Relaxed structures: amorphous Al55Ti29La16 oxide

A learned potential made each cell by melting and quenching, and DFT then relaxed it at 0 K.

A cell of the glass, with its volume free (Al20La6O61Ti11), relaxed in r2SCAN+rVV10:
98
Lattice="10.5676 0 0 0 10.5676 0 0 0 10.5676" pbc="T T T"
O 1.804 3.218 0.142
O 10.088 5.018 0.31
La 7.875 1.812 0.728
O 5.039 2.894 0.788
Al 8.57 5.772 0.973
O 7.42 9.135 0.957
Al 0.564 3.91 1.159
O 9.724 7.209 1.216
Al 9.196 8.998 1.163
O 9.525 0.212 1.257
Ti 5.601 4.501 1.3
O 7.601 4.256 1.463
O 3.811 5.162 1.487
O 1.534 0.785 1.552
O 5.096 7.839 1.625
O 10.093 2.638 1.829
O 2.379 8.646 1.926
O 4.27 0.367 1.961
O 7.48 6.525 2.249
Al 6.733 8.11 2.195
Ti 10.508 1.031 2.601
O 1.334 4.588 2.625
Al 3.772 7.844 2.732
Ti 2.686 10.261 2.657
O 6.549 2.102 2.752
Al 4.884 1.651 2.98
O 9.532 8.845 3.017
Ti 3.103 4.507 3.072
La 0.541 7.105 3.097
O 5.623 4.759 3.306
O 3.531 2.725 3.361
Ti 7.586 4.94 3.4
O 9.512 5.29 3.494
O 2.882 6.627 3.626
O 8.643 0.725 3.682
O 6.88 8.931 3.742
O 1.3 10.544 3.848
O 4.032 9.155 3.896
O 8.201 3.351 4.22
O 0.164 2.077 4.347
Al 8.572 9.569 4.285
Ti 7.286 1.66 4.487
O 5.449 0.847 4.566
Ti 10.088 3.856 4.587
Al 5.546 9.618 4.738
O 3.526 4.769 4.917
O 7.062 5.811 4.988
Al 5.349 5.132 5.149
Al 0.735 0.688 5.441
O 1.082 4.206 5.494
Ti 2.8 6.528 5.648
O 0.775 7.038 5.559
O 10.06 9.851 5.593
O 7.633 10.22 5.707
O 5.505 3.582 5.998
O 4.673 6.557 6.046
O 9.378 4.825 6.211
O 2.302 0.633 6.326
O 7.809 1.985 6.316
La 3.28 2.908 6.306
Al 8.144 6.086 6.332
O 8.599 7.799 6.415
O 2.953 8.245 6.361
O 5.738 8.919 6.355
Al 8.892 0.585 6.594
Al 10.42 8.16 6.638
O 10.369 1.51 6.888
Ti 0.549 5.174 7.082
Al 7.396 9.046 7.137
O 2.424 5.547 7.23
Al 4.54 7.995 7.285
Al 2.493 9.715 7.268
O 7.07 5.626 7.634
O 0.831 9.253 7.747
La 6.774 3.211 7.936
O 10.399 6.722 8.001
O 8.735 10.123 8.03
O 0.702 3.812 8.228
O 3.894 9.457 8.272
Al 10.301 2.369 8.453
O 4.273 3.149 8.531
O 6.718 8.401 8.652
O 4.636 6.959 8.767
Al 10.298 10.022 8.916
Ti 6.574 6.591 9.087
O 8.727 2.606 9.159
O 0.468 1.016 9.418
La 3.255 5.212 9.582
O 6.099 1.18 9.651
Al 4.574 2.039 9.866
O 3.316 0.874 9.98
O 8.137 6.444 9.98
Ti 10.457 6.857 9.968
O 10.105 8.813 10.128
O 5.776 5.183 10.19
La 5.073 9.564 10.239
O 1.577 6.679 10.259
Al 1.799 1.475 10.526

A cell of the glass, with its volume free (Al22La6O64Ti11), relaxed in r2SCAN+rVV10:
103
Lattice="10.8625 0 0 0 10.8625 0 0 0 10.8625" pbc="T T T"
Ti 4.407 8.789 0.054
O 5.559 4.324 0.397
O 9.446 0.421 0.578
Al 2.644 2.198 0.589
O 0.582 9.071 0.645
O 1.72 0.725 0.706
Ti 6.455 5.922 0.68
O 8.245 6.149 0.79
Al 8.406 9.851 0.804
Ti 10.018 2.086 1.056
O 4.384 2.21 1.064
O 8.788 3.34 1.128
O 5.349 7.37 1.144
Al 5.5 0.69 1.156
O 6.806 10.349 1.167
O 10.78 5.652 1.426
Ti 1.719 5.216 1.539
Ti 1.769 9.958 1.543
Al 9.18 4.947 1.605
O 1.986 3.41 1.697
O 3.325 8.898 1.761
O 6.712 1.988 2.095
Ti 5.667 3.36 2.2
O 8.914 9.227 2.322
O 3.108 6.114 2.367
O 6.442 5.121 2.54
Al 4.151 7.517 2.49
O 4.992 0.199 2.821
O 10.668 2.197 2.816
O 9.056 5.138 3.31
Al 10.279 8.993 3.347
O 1 9.938 3.265
O 2.491 1.637 3.542
O 1.138 4.878 3.516
Ti 1.262 2.893 3.557
La 7.253 10.66 3.632
O 4.76 3.052 3.779
O 10.805 7.455 3.845
Al 4.127 1.137 3.988
Al 7.465 5.376 4.012
Al 10.534 5.791 3.976
O 4.612 7.567 4.132
O 7.287 3.782 4.759
O 7.25 6.887 4.75
O 9.556 9.688 4.767
La 3.186 5.602 4.91
Al 1.674 10.234 4.939
O 8.709 1.386 5.008
O 3.365 10.647 5.067
O 5.287 1.292 5.434
Al 5.902 7.757 5.39
Al 5.789 3.008 5.451
O 1.359 3.457 5.485
O 0.685 0.749 5.615
O 10.083 5.536 5.647
O 6.509 9.465 5.612
Al 9.837 0.257 5.703
Al 8.485 2.931 5.805
O 1.395 8.935 6.033
O 4.707 4.233 6.121
Al 4.169 0.4 6.521
O 1.627 6.087 6.481
La 10.115 7.797 6.517
Al 0.441 4.684 6.571
O 4.834 6.96 6.625
Ti 1.422 2.085 6.849
O 7.073 2.565 6.833
O 9.914 3.252 6.828
O 3.099 1.729 7.027
Al 7.502 9.886 7.063
O 7.019 5.374 7.18
O 9.245 10.371 7.175
Ti 5.263 5.232 7.56
La 2.815 8.002 7.682
O 7.758 8.27 7.673
O 4.178 10.25 7.917
O 6.697 0.245 8.058
O 1.093 3.929 8.103
O 0.516 1.415 8.265
O 3.643 5.514 8.523
O 9.598 6.149 8.506
Ti 7.149 2.198 8.605
Al 8.023 5.419 8.572
O 0.462 8.414 8.566
O 5.675 3.608 8.698
Ti 10.057 2.878 8.799
O 8.899 1.477 8.963
O 8.357 3.771 9.102
Al 2.396 4.507 9.202
Al 5.362 10.691 9.196
Al 7.314 8.095 9.322
La 10.537 10.465 9.33
O 6.839 6.382 9.633
O 5.857 8.986 9.661
O 5.905 1.504 10.008
O 3.12 3.052 9.951
O 3.106 8.209 9.99
Al 4.912 3.035 10.181
La 10.636 7.057 10.313
O 8.657 8.812 10.262
O 0.041 2.8 10.476
O 1.782 5.462 10.57
O 4.366 10.645 10.804

A cell of the glass, with its volume free (Al20La6O61Ti11), relaxed in r2SCAN+rVV10:
98
Lattice="10.6861 0 0 0 10.6861 0 0 0 10.6861" pbc="T T T"
Al 9.169 6.144 0.141
O 8.267 9.828 0.157
O 6.922 2.611 0.408
O 1.835 3.271 0.368
O 2.83 6.908 0.651
O 0.086 5.458 0.956
O 0.773 0.777 1.153
Ti 4.53 7.41 1.246
Al 4.339 10.408 1.266
Al 2.108 1.979 1.545
La 1.009 8.023 1.516
O 6.081 10.652 1.525
O 3.626 1.208 1.603
O 4.783 3.88 1.557
O 8.459 5.752 1.804
Ti 7.716 9.672 1.802
O 9.964 2.873 2.001
O 6.492 8.044 2.034
O 3.877 8.959 2.078
Ti 9.952 4.595 2.446
O 8.763 0.384 2.493
Ti 10.422 1.132 2.737
La 6.249 2.097 2.71
O 4.604 6.458 2.754
Al 7.738 7.009 2.83
O 8.832 8.421 2.801
Al 4.598 4.733 3.064
O 1.554 2.228 3.205
O 0.607 10.139 3.362
O 0.442 5.563 3.538
O 2.09 7.783 3.788
O 6.049 4.199 3.853
O 4.319 2.216 4.149
O 8.994 4.237 4.104
O 3.092 4.678 4.089
La 5.158 8.543 4.213
O 6.552 0.267 4.398
O 7.209 6.44 4.417
O 9.803 1.517 4.504
Ti 2.766 2.79 4.522
Al 1.765 9.384 4.517
Al 2.571 6.325 4.704
Al 7.379 4.668 4.847
La 9.321 9.689 4.925
O 3.341 10.064 4.919
Ti 10.457 5.64 5.234
O 9.561 7.235 5.279
O 4.069 6.823 5.498
O 7.428 2.824 5.572
Ti 9.343 2.82 5.569
O 0.249 3.851 5.841
O 7.316 8.595 5.785
Al 6.716 1.237 5.851
O 0.693 9.26 5.904
O 1.316 6.247 5.991
O 2.418 2.125 6.194
O 8.437 5.131 6.328
Ti 8.05 6.961 6.409
Al 3.913 10.398 6.541
O 4.997 8.932 6.725
O 8.011 0.29 6.754
O 5.458 0.608 6.959
O 10.187 1.885 7.033
Al 1.039 2.767 7.023
Al 6.628 9.667 7.02
Al 4.59 7.245 7.105
O 6.215 6.623 7.545
O 2.751 9.943 7.722
O 9.131 7.669 7.763
La 1.032 8.049 7.835
Al 9.124 1.036 8.148
O 3.292 7.111 8.248
O 1.486 3.442 8.532
O 7.789 2.11 8.603
O 7.061 9.297 8.662
O 9.878 10.145 8.754
Al 6.382 6.229 9.264
O 1.318 5.842 9.432
Ti 8.666 8.589 9.376
Al 2.864 10.194 9.409
O 2.099 1.125 9.516
Al 2.881 2.869 9.546
O 6.525 4.523 9.576
La 6.262 0.665 9.743
O 10.071 1.818 9.66
O 4.531 2.201 9.73
O 3.761 4.49 9.686
Al 3.189 6.142 9.724
Al 7.902 3.396 9.799
O 9.299 4.542 9.874
Ti 0.419 0.457 10.041
Ti 0.58 4.366 10.048
O 7.784 6.944 9.997
O 1.478 9.347 10.104
O 5.04 6.756 10.257
O 4.333 9.952 10.259
Al 5.214 3.686 10.534
O 10.002 7.725 10.506

A cell of the glass, with its volume free (Al20La6O61Ti11), relaxed in r2SCAN+rVV10:
98
Lattice="10.5922 0 0 0 10.5922 0 0 0 10.5922" pbc="T T T"
O 1.701 2.692 0.55
Ti 0.285 9.239 0.649
O 4.329 0.819 0.718
Al 3.41 2.347 0.673
O 6.148 4.414 0.687
O 0.143 5.081 0.736
Ti 7.679 10.194 0.667
Al 3.35 8.01 0.999
O 2.488 6.449 1.198
O 6.897 1.125 1.498
Ti 10.572 3.237 1.685
O 2.109 9.119 1.706
O 7.733 6.31 1.864
O 10.257 7.566 1.873
Ti 0.881 6.197 2.015
O 4.767 7.715 1.984
O 9.965 10.25 2.041
O 8.79 3.391 2.149
O 3.968 3.067 2.191
Ti 4.984 1.265 2.439
O 7.583 9.047 2.454
Al 7.709 2.135 2.67
La 5.601 5.375 2.67
Ti 8.584 7.524 2.765
O 0.383 1.951 3.014
O 0.719 4.631 3.075
O 3.296 0.851 3.203
O 6.18 2.696 3.347
Al 2.409 9.948 3.271
Al 5.111 8.683 3.38
O 5.667 10.364 3.43
Ti 10.104 0.408 3.674
O 8.253 0.895 3.815
O 1.229 6.973 3.846
O 3.465 8.779 4.078
Al 7.356 9.906 4.149
O 3.776 5.858 4.166
O 8.989 6.217 4.216
La 2.384 3.028 4.274
O 1.051 10.077 4.383
O 6.148 7.902 4.536
Al 2.798 7.241 4.556
O 8.966 9.113 4.615
Ti 0.048 5.85 4.747
Al 6.369 3.091 5.036
O 5.862 4.747 5.199
O 8.068 3.271 5.345
O 10.258 1.175 5.623
O 0.662 4.386 5.658
Al 4.309 5.516 5.879
O 6.73 9.947 5.903
O 2.365 1.369 5.956
Al 1.098 0.195 6.1
O 5.609 1.948 6.055
O 10.45 7.182 6.191
Al 9.143 8.414 6.209
Al 9.16 2.363 6.345
O 3.422 4.057 6.267
O 2.769 6.98 6.265
Al 6.114 8.255 6.324
Al 6.529 0.757 6.927
La 7.655 5.222 6.87
O 5.321 6.614 6.933
O 7.718 7.594 6.865
Al 1.34 7.423 7.195
O 1.37 9.288 7.16
O 8.171 1.247 7.305
Al 0.587 4.271 7.419
O 9.535 3.68 7.499
La 3.705 2.197 7.588
O 5.228 8.923 7.845
O 9.23 9.24 7.814
O 1.163 5.841 8.052
O 0.284 0.801 8.252
Al 9.169 0.308 8.396
O 5.599 0.802 8.425
O 1.421 3.154 8.524
O 6.679 4.164 8.629
Ti 5.086 7.287 8.801
O 3.026 0.194 8.931
O 9.135 6.296 8.89
Al 1.431 9.996 8.873
Ti 8.39 7.848 9.019
O 4.323 5.691 9.339
Ti 4.746 10.166 9.435
O 6.728 7.088 9.463
Al 0.668 1.955 9.737
Al 5.365 4.307 9.747
O 1.055 8.443 9.722
O 4.001 3.2 9.846
O 8.472 0.514 9.946
La 2.168 4.987 9.901
O 3.925 8.336 9.956
O 0.811 0.235 10.486
La 8.335 4.627 10.484
O 6.225 9.613 10.463
O 9.901 2.751 10.56
O 8.999 8.695 10.559

A cell of the glass, with its volume free (Al22La6O64Ti11), relaxed in r2SCAN+rVV10:
103
Lattice="10.697 0 0 0 10.697 0 0 0 10.697" pbc="T T T"
O 6.829 0.354 0.162
Al 6.676 6.946 0.268
O 2.647 2.063 0.425
Al 0.945 2.511 0.447
Ti 0.393 10.158 0.368
O 4.227 10.169 0.381
Al 4.213 1.216 0.524
Al 8.448 9.096 1.022
O 5.922 3.876 1.083
O 1.217 8.54 1.114
O 6.763 8.683 1.122
La 3.023 4.696 1.194
Al 6.994 0.941 1.849
O 9.33 7.826 1.83
La 3.784 8.294 1.77
O 7.026 6.174 1.878
O 0.549 0.402 2.025
O 5.25 1.521 1.958
O 0.161 2.963 1.983
O 8.099 2.369 2.056
O 1.029 5.885 2.101
O 8.583 10.566 2.054
Ti 7.235 4.208 2.25
Al 9.693 1.453 2.37
O 9 4.931 2.384
O 4.197 6.058 2.482
Al 0.314 7.562 2.458
Al 10.669 4.604 2.756
Al 8.448 6.672 2.961
O 3.272 3.196 3.208
Al 4.931 2.627 3.272
O 3.207 10.182 3.283
Al 1.497 10.549 3.424
O 6.762 0.428 3.7
O 6.143 3.84 3.731
O 10.081 6.797 3.837
O 0.764 8.92 3.767
O 9.567 0.892 4.09
O 4.386 8.033 4.126
O 7.754 8.238 4.145
Ti 8.241 10.175 4.147
Al 4.412 6.308 4.191
O 0.179 4.336 4.508
O 1.556 1.176 4.562
Al 2.875 2.316 4.701
O 8.093 5.686 4.668
Al 3.868 9.524 4.809
O 4.644 1.837 4.874
O 3.187 5.564 5.159
O 5.742 5.992 5.314
Ti 9.893 5.922 5.455
Al 0.961 8.477 5.497
Ti 6.368 1.062 5.64
Ti 7.255 7.11 5.607
O 7.363 2.578 5.697
La 10.46 2.283 5.776
O 0.933 6.772 5.772
Ti 6.293 4.185 5.888
O 2.453 9.365 5.87
O 5.133 10.048 5.898
O 7.872 10.454 5.887
O 2.167 3.137 6.099
Ti 1.799 5.051 6.082
O 8.956 7.147 6.533
O 10.579 4.804 6.887
O 0.147 9.261 6.859
O 4.965 3.919 6.959
O 7.491 4.838 7.219
O 5.957 1.241 7.443
O 6.668 7.364 7.415
Al 4.941 10.476 7.576
Ti 1.764 10.015 7.661
O 0.731 0.941 7.785
O 3.323 0.346 7.852
O 2.184 5.172 7.878
O 9.716 2.813 8.01
La 8.602 9.081 8.066
Al 8.329 3.746 8.339
O 2.657 8.243 8.31
La 3.128 2.768 8.361
La 4.332 6.444 8.501
O 8.44 0.587 8.636
Al 7.64 6.218 8.551
Al 10.009 1.316 8.804
Ti 0.251 5.091 8.756
O 6.031 9.884 8.794
O 9.089 5.163 9.089
Al 6.747 1.142 9.189
O 0.317 6.857 9.169
O 7.216 2.911 9.343
O 1.375 9.852 9.586
O 4.12 4.399 9.723
O 6.43 5.508 9.697
O 5.026 1.959 9.811
O 7.935 7.536 9.762
Ti 1.664 7.856 9.817
Al 5.782 3.767 10.024
O 1.004 3.878 9.994
O 5.158 7.737 10.355
O 9.569 9.527 10.425
O 10.568 1.312 10.464
Al 5.782 9.498 10.5
O 2.799 6.74 10.582

A cell of the glass, with its volume free (Al20La6O61Ti11), relaxed in r2SCAN+rVV10:
98
Lattice="10.5697 0 0 0 10.5697 0 0 0 10.5697" pbc="T T T"
O 2.918 1.834 0.031
La 8.629 4.028 0.099
O 4.943 9.881 0.069
Al 3.317 0.064 0.338
Al 9.486 7.132 0.475
Ti 6.282 0.63 0.596
O 6.224 7.2 0.624
O 0.533 7.764 0.659
O 8.106 1.322 0.798
O 10.533 2.176 0.942
O 3.969 4.537 0.905
Al 0.407 9.466 1.075
Ti 5.5 5.676 1.18
Ti 4.078 2.772 1.513
O 9.214 5.733 1.504
O 2.061 9.975 1.463
La 2.136 6.103 1.556
O 8.612 8.118 1.693
O 4.238 0.778 1.845
Ti 9.45 1.596 2.307
O 9.849 10.214 2.265
O 6.536 10.269 2.282
O 5.696 2.828 2.43
O 6.772 5.293 2.53
O 4.304 6.538 2.466
O 8.618 3.293 2.588
O 2.744 2.885 2.726
Al 8.027 6.599 2.662
Ti 8.087 9.435 2.958
Al 2.575 9.54 3.1
Al 5.094 0.113 3.191
Al 6.997 3.682 3.195
O 6.836 7.851 3.346
O 1.765 8.054 3.295
O 1.093 5.502 3.62
Al 5.126 7.556 3.639
O 4.275 9.155 3.556
O 0.114 1.906 3.713
O 8.165 0.856 3.804
Al 1.883 1.958 3.93
O 2.346 0.29 4.206
O 8.829 6.188 4.204
Al 1.203 7.008 4.512
La 10.074 4.166 4.61
O 5.295 0.961 4.679
O 8.615 9.057 4.66
Al 6.917 1.528 4.918
O 7.162 3.286 4.902
O 4.898 6.83 5.217
O 1.869 2.863 5.423
Al 8.85 7.463 5.393
La 9.83 0.239 5.641
O 0.048 7.847 5.593
O 2.107 6.426 5.93
La 3.577 4.608 6.176
O 6.056 9.287 6.245
La 3.741 10.393 6.326
O 7.519 1.117 6.512
O 9.683 2.692 6.483
O 7.752 7.231 6.744
O 1.219 0.423 6.87
Ti 5.467 7.52 6.857
O 10.012 5.807 7.01
Al 1.5 2.297 7.19
Ti 0.877 6.898 7.245
Ti 8.047 2.807 7.286
O 3.304 1.909 7.415
O 3.803 8.268 7.412
O 1.733 4.039 7.578
O 5.35 5.839 7.567
O 5.971 3.002 7.7
Ti 6.841 9.933 7.777
Al 8.521 6.165 7.905
O 7.76 4.586 8.044
O 8.843 10.188 7.964
O 5.355 0.464 8.073
O 1.043 8.573 8.074
Ti 4.654 2.118 8.621
Al 5.899 4.577 8.633
O 6.185 8.342 8.596
Al 1.046 10.388 8.607
O 2.076 6.393 8.659
O 4.057 4.081 8.814
O 0.842 1.714 8.86
O 8.562 2.217 8.919
Al 2.728 8.126 8.889
Al 2.394 4.705 9.043
O 2.623 9.96 9.353
O 8.998 6.536 9.515
Ti 8.889 0.518 9.622
O 7.239 10.302 9.799
Al 5.309 8.24 10.144
O 10.477 10.184 10.091
O 3.702 7.533 10.249
O 6.412 4.693 10.322
O 5.44 2.049 10.404
Al 1.277 2.475 10.399
O 1.39 4.241 10.402
